Relaxed structures from a DFT study of Cu on Si's site at the C core of the basal 30° Shockley partial in SiC (P63mc)

They can include metastable forms and reference structures, such as a clean host or a free molecule. Learned potentials proposed many of the starting structures, and made any amorphous part.

The defect in the dipole's cell (C448CuSi447, charge -2, net moment 1 μB), relaxed in r2SCAN:
896
Lattice="19.1785 -20.1684 -0.681 18.2296 20.1684 0.7312 0 0 12.3107" pbc="T T T"
Si 20.816 -2.199 0.13
C 15.397 -0.337 0.077
C 17.268 -17.957 0.193
Si 20.834 -17.332 0.198
C 20.899 -5.354 0.241
Si 19.104 -4.728 0.228
C 19.056 -2.836 0.155
C 24.434 -2.799 0.183
Si 15.486 -2.222 0.194
Si 26.209 -2.136 0.195
C 15.551 -15.436 0.286
C 20.883 -15.44 0.25
Si 19.112 -14.809 0.261
C 19.139 -12.914 0.292
C 24.499 -12.924 0.314
Si 15.584 -12.288 0.326
Si 20.924 -12.289 0.292
C 15.593 -10.407 0.327
C 20.932 -10.398 0.303
Si 17.37 -9.773 0.303
Si 22.714 -9.762 0.323
C 17.365 -7.884 0.285
C 22.707 -7.86 0.317
Si 15.584 -7.263 0.301
Si 20.918 -7.243 0.283
C 15.569 -5.388 0.274
Si 13.786 -4.766 0.324
Si 24.474 -4.695 0.277
C 13.755 -2.899 0.3
C 13.805 -12.906 0.366
C 10.256 -10.393 0.431
C 26.287 -10.401 0.382
Si 12.037 -9.774 0.379
Si 28.071 -9.769 0.448
C 12.034 -7.898 0.361
Si 10.254 -7.284 0.425
Si 26.285 -7.211 0.391
C 10.249 -5.421 0.436
C 26.282 -5.298 0.357
Si 10.253 -2.329 0.379
C 28.067 -7.854 0.475
Si 8.481 -4.783 0.507
Si 29.896 -4.699 0.542
C 31.674 -5.35 0.596
C 8.481 -2.913 0.555
C 29.941 -2.801 0.603
Si 8.654 0.24 0.635
C 3.22 -2.844 0.673
Si 5.003 -2.217 0.659
Si 31.755 -2.192 0.69
C 5.06 -0.324 0.766
C 31.88 -0.297 0.838
Si 3.321 0.314 0.786
Si 35.422 0.321 0.84
Si 30.143 0.344 0.911
C 3.419 2.206 0.876
Si 7.051 2.787 0.938
C 8.839 2.118 0.99
C 30.202 2.242 1.026
Si 33.739 2.845 0.962
C 7.086 4.689 0.995
Si 5.304 5.338 0.964
Si 7.112 7.859 1.038
Si 28.479 2.972 1.142
Si 10.696 5.288 1.111
Si 32.016 5.374 1.07
C 10.688 7.212 1.119
C 12.492 4.676 1.242
C 28.49 4.827 1.163
Si 26.708 5.421 1.24
C 26.707 7.297 1.233
Si 12.471 7.846 1.197
Si 28.487 7.906 1.174
C 12.463 9.753 1.211
Si 24.927 10.401 1.231
C 24.93 12.28 1.229
Si 12.473 12.921 1.246
C 24.999 2.253 1.313
Si 12.51 2.765 1.32
C 17.863 4.723 1.349
C 23.182 4.753 1.319
Si 16.068 5.339 1.312
Si 21.401 5.371 1.338
C 16.051 7.242 1.275
C 21.383 7.264 1.306
Si 17.824 7.871 1.298
Si 23.152 7.897 1.284
C 17.817 9.764 1.29
C 23.149 9.776 1.267
Si 14.247 10.386 1.257
Si 19.595 10.398 1.292
C 14.253 12.29 1.28
C 19.604 12.292 1.302
Si 17.828 12.914 1.309
Si 23.161 12.912 1.274
C 17.854 14.805 1.341
C 23.176 14.793 1.307
Si 16.083 15.437 1.34
Si 21.414 15.433 1.342
Si 25.073 0.353 1.434
C 14.334 2.181 1.406
C 19.705 2.215 1.421
Si 17.908 2.831 1.414
Si 23.221 2.865 1.368
C 16.133 17.334 1.402
Si 17.925 17.964 1.42
C 23.345 -0.297 1.522
Si 19.805 0.319 1.528
C 18.001 19.859 1.499
C 18.065 -0.323 1.566
Si 14.44 0.284 1.583
C 19.927 -17.958 1.723
Si 18.166 -17.329 1.741
C 16.402 -2.852 1.732
C 21.734 -2.823 1.692
Si 18.15 -2.21 1.682
Si 23.501 -2.181 1.686
C 12.66 -0.361 1.696
C 18.213 -15.44 1.795
Si 16.445 -14.806 1.825
Si 21.792 -14.815 1.798
C 21.817 -12.915 1.829
Si 18.251 -12.29 1.836
C 18.26 -10.404 1.841
Si 20.039 -9.767 1.839
C 14.697 -7.887 1.85
C 20.032 -7.873 1.824
Si 18.248 -7.253 1.817
C 18.229 -5.368 1.78
C 23.584 -5.334 1.818
Si 16.442 -4.74 1.793
Si 21.782 -4.717 1.774
C 27.208 -2.72 1.815
Si 12.833 -2.238 1.815
C 16.47 -12.915 1.856
Si 12.923 -12.275 1.916
Si 23.606 -12.294 1.85
C 12.928 -10.401 1.91
C 23.609 -10.395 1.868
Si 14.703 -9.772 1.869
Si 25.394 -9.76 1.912
C 25.388 -7.846 1.918
Si 12.914 -7.27 1.89
Si 23.598 -7.229 1.86
C 12.897 -5.395 1.878
Si 27.192 -4.654 1.902
Si 9.364 -9.773 1.98
C 9.362 -7.902 1.97
Si 7.591 -7.274 2.03
Si 28.966 -7.224 2.032
C 28.977 -5.316 2.05
Si 11.119 -4.763 1.959
C 11.074 -2.854 1.981
C 7.598 -5.403 2.057
Si 5.842 -4.747 2.114
Si 7.667 -2.257 2.134
Si 29.052 -2.159 2.143
Si 32.583 -4.723 2.159
C 5.873 -2.856 2.176
C 32.633 -2.825 2.228
Si 2.351 -2.207 2.222
C 7.804 -0.366 2.228
Si 34.433 -2.202 2.268
C 2.414 -0.312 2.303
Si 0.666 0.319 2.321
Si 6.021 0.288 2.293
Si 27.635 0.55 2.346
C 34.521 -0.306 2.368
Si 32.763 0.329 2.403
C 6.119 2.178 2.447
Si 4.344 2.821 2.432
C 29.275 -0.293 2.455
C 32.844 2.219 2.497
C 4.391 4.716 2.488
Si 9.781 2.72 2.612
Si 31.092 2.861 2.567
C 9.788 4.647 2.62
C 31.124 4.749 2.615
Si 8.002 5.307 2.557
C 8.006 7.224 2.583
Si 9.793 7.846 2.648
C 27.62 2.369 2.704
Si 29.369 5.419 2.695
C 29.376 7.294 2.705
C 9.786 9.757 2.676
Si 11.569 10.391 2.741
Si 25.85 2.918 2.823
C 25.827 4.791 2.797
Si 13.388 5.319 2.782
Si 24.052 5.397 2.843
C 13.373 7.229 2.75
C 18.72 7.254 2.844
C 24.042 7.282 2.82
Si 15.151 7.86 2.802
Si 20.491 7.883 2.843
Si 25.816 7.904 2.778
C 15.143 9.758 2.802
C 20.486 9.77 2.829
C 25.815 9.776 2.762
Si 16.924 10.391 2.826
Si 22.262 10.403 2.811
C 11.569 12.302 2.769
C 16.932 12.291 2.842
C 22.269 12.291 2.816
Si 15.153 12.913 2.829
Si 20.497 12.915 2.842
C 11.604 2.132 2.877
C 22.357 2.23 2.926
Si 15.23 2.814 2.933
Si 20.573 2.846 2.946
C 15.188 4.71 2.854
C 20.526 4.736 2.888
Si 18.74 5.357 2.881
C 15.179 14.808 2.863
C 20.518 14.802 2.875
Si 18.752 15.436 2.891
C 18.795 17.33 2.95
C 26.056 -0.246 2.988
Si 22.447 0.335 3.042
C 17.038 2.204 2.964
C 15.41 -0.338 3.118
C 20.707 -0.312 3.086
Si 17.149 0.306 3.077
C 19.057 -2.836 3.235
Si 20.816 -2.198 3.209
C 17.268 -17.957 3.271
Si 20.836 -17.333 3.273
C 20.885 -15.441 3.327
Si 19.113 -14.809 3.338
C 15.567 -5.381 3.348
C 20.899 -5.354 3.32
Si 19.105 -4.728 3.307
C 13.749 -2.875 3.341
C 24.45 -2.786 3.259
Si 15.493 -2.224 3.256
Si 26.236 -2.117 3.279
Si 11.799 0.245 3.285
C 15.551 -15.435 3.364
C 13.805 -12.906 3.444
C 19.139 -12.914 3.369
C 24.497 -12.921 3.391
Si 15.584 -12.288 3.403
Si 20.925 -12.29 3.369
C 15.593 -10.407 3.402
C 20.932 -10.398 3.38
Si 17.369 -9.772 3.38
Si 22.714 -9.763 3.401
C 12.033 -7.899 3.44
C 17.364 -7.882 3.361
C 22.706 -7.862 3.394
Si 15.583 -7.261 3.378
Si 20.918 -7.244 3.362
C 26.284 -5.298 3.433
Si 13.784 -4.758 3.391
Si 24.48 -4.689 3.354
C 10.256 -10.392 3.51
C 26.287 -10.401 3.46
Si 12.036 -9.775 3.456
Si 28.071 -9.768 3.525
Si 10.254 -7.285 3.495
Si 26.286 -7.211 3.467
C 10.249 -5.421 3.507
C 28.067 -7.853 3.552
Si 8.481 -4.788 3.596
Si 29.895 -4.7 3.625
Si 10.237 -2.317 3.617
C 31.673 -5.35 3.674
C 8.476 -2.918 3.662
C 3.22 -2.843 3.745
C 29.937 -2.803 3.693
Si 5.004 -2.218 3.732
Si 31.749 -2.188 3.775
C 5.077 -0.324 3.809
Si 3.33 0.313 3.844
C 31.86 -0.293 3.934
Si 8.596 0.261 3.86
Si 35.423 0.321 3.919
Si 30.102 0.352 4.006
C 3.423 2.204 3.951
Si 7.038 2.801 4.024
Si 33.739 2.846 4.04
Si 5.301 5.343 4.043
C 8.809 2.14 4.082
C 30.204 2.24 4.11
C 7.079 4.698 4.074
Si 32.017 5.374 4.148
Si 7.112 7.86 4.117
C 10.221 -0.507 4.166
Si 28.474 2.928 4.229
C 28.485 4.802 4.245
Si 10.699 5.293 4.19
C 10.689 7.215 4.195
C 12.502 4.691 4.313
Si 26.71 5.415 4.318
C 26.708 7.294 4.31
Si 12.473 7.85 4.274
Si 28.486 7.907 4.253
C 12.464 9.756 4.288
C 23.149 9.776 4.345
Si 14.248 10.387 4.335
Si 24.927 10.402 4.309
C 24.93 12.281 4.307
Si 12.473 12.921 4.324
C 24.998 2.262 4.388
Si 12.532 2.789 4.408
Si 23.222 2.866 4.443
C 17.863 4.725 4.427
C 23.181 4.754 4.397
Si 16.07 5.343 4.394
Si 21.4 5.372 4.415
C 16.051 7.245 4.352
C 21.383 7.265 4.384
Si 17.825 7.872 4.376
Si 23.152 7.897 4.361
C 17.818 9.765 4.368
Si 19.596 10.398 4.37
C 14.254 12.291 4.358
C 19.604 12.292 4.38
Si 17.829 12.914 4.387
Si 23.161 12.911 4.351
C 17.854 14.805 4.42
C 23.176 14.793 4.382
Si 16.083 15.437 4.418
Si 21.414 15.433 4.418
Si 25.113 0.37 4.496
C 14.358 2.191 4.478
C 19.706 2.215 4.499
Si 17.91 2.832 4.496
C 16.134 17.333 4.479
Si 17.925 17.964 4.499
C 18.056 -0.321 4.641
C 23.366 -0.288 4.584
Si 14.54 0.291 4.649
Si 19.8 0.319 4.605
C 18.001 19.859 4.58
C 12.85 -0.366 4.726
C 19.932 -17.96 4.8
Si 18.168 -17.33 4.818
C 16.392 -2.847 4.807
C 21.738 -2.82 4.767
Si 18.145 -2.208 4.759
Si 23.506 -2.173 4.759
C 18.214 -15.44 4.872
Si 16.446 -14.806 4.903
Si 21.789 -14.811 4.876
C 16.469 -12.914 4.934
C 21.815 -12.913 4.906
Si 18.251 -12.29 4.913
Si 23.606 -12.293 4.928
C 18.259 -10.403 4.918
C 23.609 -10.394 4.946
Si 14.707 -9.776 4.947
Si 20.038 -9.767 4.916
C 14.707 -7.897 4.927
C 20.031 -7.872 4.902
Si 18.246 -7.252 4.895
Si 23.598 -7.229 4.936
C 18.226 -5.366 4.858
C 23.585 -5.333 4.892
Si 16.437 -4.736 4.872
Si 21.784 -4.715 4.85
C 27.199 -2.73 4.896
Si 12.884 -2.254 4.892
Si 12.924 -12.274 4.993
C 12.929 -10.4 4.988
Si 25.394 -9.758 4.989
C 9.366 -7.892 5.05
C 25.389 -7.844 4.995
Si 12.93 -7.284 4.966
C 12.93 -5.424 4.951
Si 11.158 -4.831 5.032
Si 27.189 -4.657 4.981
C 11.173 -3.005 5.041
Si 9.366 -9.768 5.059
Si 7.591 -7.273 5.109
Si 28.966 -7.226 5.11
C 7.593 -5.404 5.137
C 28.974 -5.32 5.128
Si 5.835 -4.751 5.193
Si 32.584 -4.724 5.236
Si 7.613 -2.245 5.218
Si 29.023 -2.148 5.222
C 5.848 -2.867 5.254
C 32.638 -2.828 5.304
Si 2.359 -2.207 5.301
Si 34.435 -2.202 5.345
C 7.621 -0.354 5.321
C 2.437 -0.312 5.379
C 34.526 -0.307 5.443
Si 0.677 0.318 5.399
Si 5.937 0.305 5.383
C 29.162 -0.262 5.516
Si 32.774 0.33 5.472
C 6.096 2.193 5.526
Si 4.335 2.832 5.511
C 32.847 2.22 5.574
Si 31.096 2.863 5.641
C 4.384 4.723 5.565
Si 8.004 5.31 5.635
Si 9.806 2.735 5.684
C 9.794 4.658 5.695
C 31.126 4.75 5.692
C 8.005 7.227 5.661
Si 9.793 7.849 5.726
C 27.591 2.373 5.778
Si 29.37 5.421 5.764
C 13.374 7.238 5.826
C 29.377 7.295 5.78
C 9.786 9.759 5.753
C 25.816 9.779 5.839
Si 11.569 10.391 5.819
C 11.57 12.302 5.847
C 10.259 -0.504 5.904
C 11.638 2.157 5.926
Si 25.836 2.929 5.898
C 15.188 4.716 5.933
C 25.821 4.798 5.877
Si 13.389 5.33 5.865
Si 24.048 5.401 5.921
C 18.72 7.254 5.922
C 24.041 7.284 5.898
Si 15.151 7.863 5.88
Si 20.491 7.883 5.921
Si 25.816 7.906 5.855
C 15.144 9.76 5.88
C 20.486 9.77 5.907
Si 16.925 10.392 5.904
Si 22.262 10.404 5.889
C 16.933 12.291 5.92
C 22.269 12.292 5.894
Si 15.154 12.913 5.907
Si 20.498 12.916 5.92
C 15.18 14.807 5.94
C 25.949 -0.284 6.045
C 17.038 2.208 6.045
C 22.361 2.23 6.004
Si 15.226 2.82 6.021
Si 20.574 2.845 6.024
C 20.527 4.736 5.966
Si 18.74 5.357 5.96
C 20.52 14.803 5.953
Si 18.753 15.437 5.969
C 18.799 17.332 6.028
Si 22.456 0.336 6.11
Si 27.59 0.554 6.141
C 15.429 -0.327 6.214
C 20.711 -0.311 6.161
Si 11.904 0.261 6.213
Si 17.154 0.31 6.169
C 17.268 -17.957 6.348
C 19.056 -2.834 6.311
C 24.434 -2.799 6.339
Si 15.491 -2.214 6.344
Si 20.817 -2.198 6.285
Si 20.837 -17.333 6.353
C 15.551 -15.436 6.442
C 20.885 -15.441 6.405
Si 19.113 -14.809 6.416
C 19.14 -12.914 6.447
Si 20.925 -12.289 6.447
C 17.364 -7.882 6.44
Si 20.919 -7.243 6.439
C 15.567 -5.381 6.428
C 20.899 -5.353 6.396
Si 19.105 -4.727 6.384
Si 24.474 -4.695 6.432
C 13.753 -2.873 6.434
Si 26.208 -2.136 6.35
C 13.805 -12.906 6.521
C 24.497 -12.922 6.468
Si 15.584 -12.288 6.482
C 15.593 -10.406 6.482
C 20.932 -10.398 6.458
C 26.286 -10.397 6.536
Si 12.037 -9.772 6.535
Si 17.369 -9.772 6.458
Si 22.714 -9.761 6.478
C 12.034 -7.895 6.517
C 22.707 -7.86 6.472
Si 15.583 -7.259 6.456
Si 26.285 -7.211 6.546
C 26.282 -5.298 6.513
Si 13.785 -4.747 6.471
Si 10.267 -2.298 6.518
C 10.257 -10.392 6.587
Si 28.071 -9.768 6.603
C 28.067 -7.853 6.63
Si 10.256 -7.277 6.582
C 10.254 -5.409 6.592
Si 8.488 -4.775 6.664
Si 29.896 -4.699 6.698
C 8.495 -2.901 6.707
C 31.674 -5.35 6.751
C 3.224 -2.843 6.829
C 29.941 -2.801 6.759
Si 5.008 -2.217 6.819
Si 31.754 -2.192 6.846
Si 8.693 0.257 6.771
C 5.079 -0.324 6.92
Si 3.333 0.313 6.942
C 31.88 -0.297 6.993
Si 35.422 0.321 6.995
C 3.423 2.204 7.031
Si 30.142 0.344 7.066
C 8.837 2.129 7.137
Si 7.056 2.79 7.092
Si 33.739 2.845 7.118
C 7.083 4.693 7.149
Si 5.303 5.339 7.119
C 30.202 2.242 7.181
Si 32.017 5.374 7.226
Si 7.11 7.864 7.194
Si 28.479 2.972 7.297
C 28.489 4.827 7.319
Si 10.693 5.3 7.274
C 10.686 7.222 7.273
Si 28.487 7.906 7.33
C 12.498 4.708 7.385
Si 26.708 5.421 7.396
C 16.05 7.245 7.432
C 26.708 7.297 7.388
Si 12.471 7.849 7.354
Si 23.152 7.897 7.439
C 12.464 9.756 7.366
C 17.818 9.765 7.445
C 23.149 9.776 7.423
Si 14.248 10.387 7.413
Si 19.596 10.398 7.448
Si 24.927 10.402 7.387
C 14.254 12.292 7.436
C 24.929 12.281 7.385
Si 12.473 12.922 7.402
Si 23.161 12.912 7.431
C 24.998 2.253 7.469
Si 12.495 2.795 7.496
Si 23.221 2.865 7.524
C 17.863 4.725 7.506
C 23.181 4.753 7.475
Si 16.068 5.343 7.475
Si 21.4 5.371 7.494
C 21.383 7.264 7.462
Si 17.823 7.872 7.455
C 19.604 12.292 7.457
Si 17.829 12.914 7.465
C 17.854 14.805 7.497
C 23.177 14.794 7.465
Si 16.083 15.437 7.495
Si 21.415 15.434 7.499
Si 25.072 0.353 7.59
C 14.338 2.199 7.557
C 19.706 2.216 7.578
Si 17.909 2.832 7.575
C 16.133 17.334 7.557
Si 17.925 17.964 7.576
C 12.762 -0.349 7.74
C 18.063 -0.321 7.724
C 23.344 -0.297 7.679
Si 14.455 0.295 7.722
Si 19.803 0.32 7.686
C 18.001 19.859 7.655
C 21.732 -2.822 7.848
Si 18.147 -2.208 7.838
Si 23.5 -2.181 7.842
C 19.929 -17.959 7.877
Si 18.167 -17.329 7.896
C 18.213 -15.44 7.95
C 18.228 -5.367 7.935
Si 16.44 -4.736 7.948
Si 21.782 -4.717 7.929
C 16.399 -2.849 7.885
Si 16.446 -14.806 7.98
Si 21.793 -14.815 7.953
C 16.47 -12.914 8.011
C 21.816 -12.915 7.984
Si 18.251 -12.29 7.991
Si 23.605 -12.292 8.005
C 18.26 -10.403 7.996
C 23.609 -10.394 8.023
Si 14.702 -9.769 8.024
Si 20.039 -9.767 7.994
C 14.695 -7.883 8.004
C 20.032 -7.872 7.979
Si 12.913 -7.258 8.043
Si 18.247 -7.251 7.972
Si 23.598 -7.229 8.015
C 12.896 -5.381 8.026
C 23.583 -5.333 7.973
C 27.208 -2.72 7.97
Si 12.836 -2.171 7.975
Si 12.923 -12.274 8.071
C 12.928 -10.4 8.065
Si 9.365 -9.771 8.134
Si 25.394 -9.758 8.067
C 9.363 -7.899 8.124
C 25.388 -7.845 8.074
Si 11.122 -4.729 8.115
Si 27.192 -4.654 8.058
C 11.077 -2.808 8.132
Si 7.593 -7.269 8.184
Si 28.966 -7.224 8.187
C 7.603 -5.399 8.211
C 28.977 -5.316 8.205
Si 5.848 -4.743 8.27
Si 32.583 -4.723 8.315
C 5.884 -2.851 8.331
Si 7.687 -2.249 8.296
Si 29.052 -2.159 8.299
C 32.633 -2.825 8.383
Si 2.353 -2.207 8.378
Si 34.433 -2.202 8.423
C 7.848 -0.359 8.381
C 2.419 -0.312 8.455
C 34.52 -0.306 8.523
Si 0.669 0.319 8.475
Si 6.047 0.29 8.451
Si 27.635 0.55 8.502
C 29.274 -0.293 8.61
Si 32.763 0.329 8.558
C 6.124 2.18 8.601
Si 4.349 2.82 8.587
C 4.391 4.716 8.643
C 32.844 2.219 8.652
Si 31.092 2.861 8.722
Si 7.996 5.322 8.712
C 7.997 7.237 8.738
Si 9.795 2.737 8.762
C 9.763 4.676 8.771
C 31.124 4.749 8.771
Si 9.79 7.848 8.805
C 9.785 9.759 8.832
C 27.62 2.369 8.86
Si 13.382 5.318 8.943
Si 29.369 5.419 8.85
C 13.373 7.232 8.908
C 29.376 7.294 8.86
Si 25.817 7.905 8.933
C 25.815 9.777 8.917
Si 11.569 10.39 8.897
C 11.57 12.302 8.925
C 11.552 2.24 8.97
Si 25.85 2.918 8.979
C 15.186 4.71 9.013
C 20.526 4.736 9.044
C 25.827 4.791 8.952
Si 18.739 5.357 9.039
Si 24.052 5.397 8.998
C 18.72 7.254 9.001
C 24.042 7.282 8.976
Si 15.149 7.86 8.96
Si 20.49 7.883 8.999
C 15.143 9.759 8.958
C 20.486 9.77 8.985
Si 16.924 10.392 8.982
Si 22.262 10.404 8.967
C 16.932 12.291 8.998
C 22.268 12.291 8.971
Si 15.153 12.913 8.985
Si 20.497 12.916 8.998
C 15.179 14.808 9.018
C 20.518 14.802 9.03
Si 18.752 15.436 9.046
C 26.056 -0.247 9.144
C 17.034 2.204 9.121
C 22.356 2.23 9.082
Si 15.217 2.808 9.091
Si 20.572 2.846 9.103
C 18.797 17.33 9.105
C 20.702 -0.312 9.244
Si 17.136 0.306 9.239
Si 22.444 0.335 9.198
C 15.403 -0.34 9.273
C 17.268 -17.957 9.425
Si 20.837 -17.333 9.428
C 19.053 -2.835 9.392
C 24.45 -2.786 9.415
Si 15.483 -2.22 9.411
Si 20.812 -2.199 9.366
Si 26.236 -2.117 9.434
Cu 11.73 0.19 9.408
C 15.551 -15.435 9.519
C 20.885 -15.441 9.483
Si 19.113 -14.809 9.493
C 19.139 -12.914 9.524
C 24.494 -12.918 9.547
Si 20.925 -12.289 9.524
C 20.932 -10.398 9.535
Si 17.369 -9.772 9.535
C 17.364 -7.882 9.516
C 22.706 -7.861 9.55
Si 15.582 -7.259 9.533
Si 20.918 -7.243 9.517
C 15.566 -5.381 9.503
C 20.898 -5.354 9.475
Si 13.783 -4.749 9.541
Si 19.103 -4.728 9.463
Si 24.48 -4.689 9.509
C 13.747 -2.875 9.492
C 13.806 -12.905 9.598
Si 15.584 -12.288 9.558
C 15.593 -10.406 9.556
C 26.286 -10.398 9.617
Si 12.037 -9.772 9.61
Si 22.714 -9.762 9.556
C 12.034 -7.895 9.593
Si 10.256 -7.278 9.647
Si 26.286 -7.211 9.623
C 26.284 -5.298 9.589
C 10.256 -10.391 9.664
Si 28.071 -9.768 9.681
C 28.067 -7.853 9.708
C 10.253 -5.415 9.656
C 31.673 -5.35 9.83
Si 8.487 -4.776 9.751
Si 29.895 -4.7 9.78
C 8.489 -2.912 9.818
C 29.937 -2.803 9.849
Si 10.258 -2.25 9.805
C 3.223 -2.842 9.9
Si 5.009 -2.216 9.886
Si 31.749 -2.188 9.93
C 5.082 -0.322 9.959
Si 3.333 0.314 9.996
Si 8.616 0.28 10.046
C 31.86 -0.293 10.089
Si 35.424 0.321 10.073
C 3.425 2.205 10.105
Si 30.102 0.352 10.161
C 8.803 2.16 10.237
Si 7.04 2.808 10.179
Si 33.739 2.846 10.195
C 7.073 4.706 10.229
Si 5.299 5.346 10.199
C 30.204 2.24 10.265
Si 10.697 5.285 10.338
Si 32.018 5.375 10.303
Si 7.109 7.863 10.272
Si 28.474 2.928 10.384
C 28.485 4.802 10.4
C 10.687 7.214 10.351
Si 12.47 7.845 10.431
Si 28.486 7.908 10.408
C 12.464 9.754 10.445
C 10.149 -0.524 10.513
C 24.998 2.262 10.543
Si 12.484 2.729 10.504
C 12.496 4.675 10.47
Si 16.065 5.338 10.549
Si 26.711 5.416 10.474
C 16.05 7.242 10.51
C 21.383 7.265 10.539
C 26.709 7.294 10.466
Si 17.823 7.871 10.533
Si 23.152 7.897 10.516
C 17.817 9.764 10.523
C 23.15 9.777 10.5
Si 14.247 10.386 10.491
Si 19.595 10.398 10.525
Si 24.927 10.403 10.463
C 14.253 12.291 10.514
C 19.604 12.292 10.535
C 24.93 12.282 10.461
Si 12.473 12.921 10.479
Si 17.828 12.914 10.542
Si 23.162 12.913 10.506
C 23.177 14.795 10.536
C 14.334 2.169 10.626
Si 23.222 2.866 10.599
C 17.861 4.723 10.584
C 23.181 4.754 10.552
Si 21.401 5.372 10.571
C 17.854 14.804 10.575
Si 16.083 15.437 10.573
Si 21.416 15.434 10.573
C 16.134 17.333 10.634
C 23.365 -0.288 10.739
Si 25.112 0.37 10.651
C 19.702 2.214 10.656
Si 17.904 2.829 10.651
Si 17.925 17.964 10.654
C 18.002 19.859 10.733
C 18.044 -0.323 10.804
Si 14.478 0.265 10.79
Si 19.792 0.318 10.764
C 21.737 -2.82 10.922
Si 18.138 -2.209 10.917
Si 23.505 -2.173 10.914
C 19.931 -17.959 10.955
Si 18.167 -17.33 10.973
C 18.214 -15.44 11.027
Si 21.788 -14.81 11.032
Si 18.246 -7.252 11.05
C 18.225 -5.367 11.013
C 23.584 -5.334 11.048
Si 16.434 -4.737 11.027
Si 21.784 -4.716 11.006
C 16.386 -2.848 10.966
C 12.856 -0.468 10.981
Si 16.445 -14.806 11.058
C 16.469 -12.914 11.089
C 21.814 -12.912 11.063
Si 12.923 -12.274 11.148
Si 18.251 -12.29 11.068
Si 23.605 -12.293 11.084
C 12.929 -10.399 11.142
C 18.259 -10.404 11.073
C 23.609 -10.394 11.102
Si 14.707 -9.777 11.102
Si 20.038 -9.767 11.071
Si 25.394 -9.758 11.146
C 14.707 -7.898 11.082
C 20.031 -7.873 11.057
Si 12.931 -7.283 11.12
Si 23.598 -7.229 11.091
C 12.931 -5.425 11.106
Si 27.189 -4.657 11.136
C 27.199 -2.73 11.051
Si 12.883 -2.277 11.062
Si 9.366 -9.768 11.212
C 9.366 -7.892 11.201
C 25.388 -7.844 11.152
Si 11.155 -4.832 11.186
C 11.171 -3.018 11.213
Si 7.592 -7.272 11.262
Si 28.966 -7.226 11.265
C 7.593 -5.405 11.289
C 28.974 -5.32 11.284
Si 5.837 -4.749 11.347
Si 32.584 -4.724 11.392
C 5.848 -2.865 11.41
Si 7.617 -2.235 11.367
Si 29.023 -2.148 11.378
C 32.638 -2.828 11.459
Si 2.359 -2.207 11.455
Si 34.435 -2.202 11.5
C 2.435 -0.312 11.531
C 7.592 -0.344 11.49
Si 5.921 0.311 11.542
C 34.527 -0.306 11.598
Si 0.676 0.318 11.552
Si 32.775 0.33 11.627
C 29.163 -0.262 11.671
C 6.092 2.198 11.683
C 32.848 2.22 11.729
Si 4.333 2.835 11.668
C 4.382 4.726 11.722
Si 9.8 2.726 11.829
Si 31.096 2.863 11.796
C 31.126 4.75 11.847
Si 8.004 5.308 11.787
C 8.005 7.226 11.815
C 27.591 2.373 11.933
C 9.792 4.652 11.852
Si 29.37 5.421 11.919
C 29.377 7.296 11.935
Si 9.793 7.845 11.88
C 9.786 9.757 11.909
C 25.821 4.798 12.032
Si 13.38 5.307 12.012
C 13.371 7.225 11.986
Si 15.148 7.857 12.036
Si 25.817 7.906 12.01
C 15.142 9.757 12.036
C 25.816 9.779 11.994
Si 11.569 10.39 11.974
Si 22.262 10.404 12.044
C 11.569 12.301 12.003
C 22.27 12.293 12.048
C 11.624 2.133 12.085
Si 25.836 2.929 12.053
C 15.183 4.703 12.089
C 20.527 4.735 12.121
Si 18.74 5.356 12.114
Si 24.049 5.401 12.076
C 18.72 7.254 12.077
C 24.041 7.284 12.053
Si 20.491 7.883 12.076
C 20.486 9.77 12.062
Si 16.923 10.39 12.059
C 16.932 12.29 12.075
Si 15.153 12.913 12.063
Si 20.498 12.916 12.075
C 15.18 14.807 12.095
C 20.52 14.803 12.107
Si 18.753 15.437 12.124
C 10.207 -0.538 12.154
C 25.949 -0.284 12.2
C 17.028 2.202 12.201
C 22.36 2.23 12.159
Si 15.211 2.801 12.158
Si 20.574 2.845 12.179
C 18.799 17.332 12.182
C 20.71 -0.312 12.315
Si 11.852 0.231 12.325
Si 17.134 0.305 12.331
Si 22.456 0.335 12.265
Si 27.59 0.554 12.296
